Relaxed crystal structures

MoAu2 (P6/mmm), relaxed in r2SCAN:
{"group": "P6/mmm", "cell": {"a": 4.678, "c": 2.712}, "sites": [["Mo", "1a", 0, 0, 0], ["Au", "2d", "1/3", "2/3", 0.5]]}
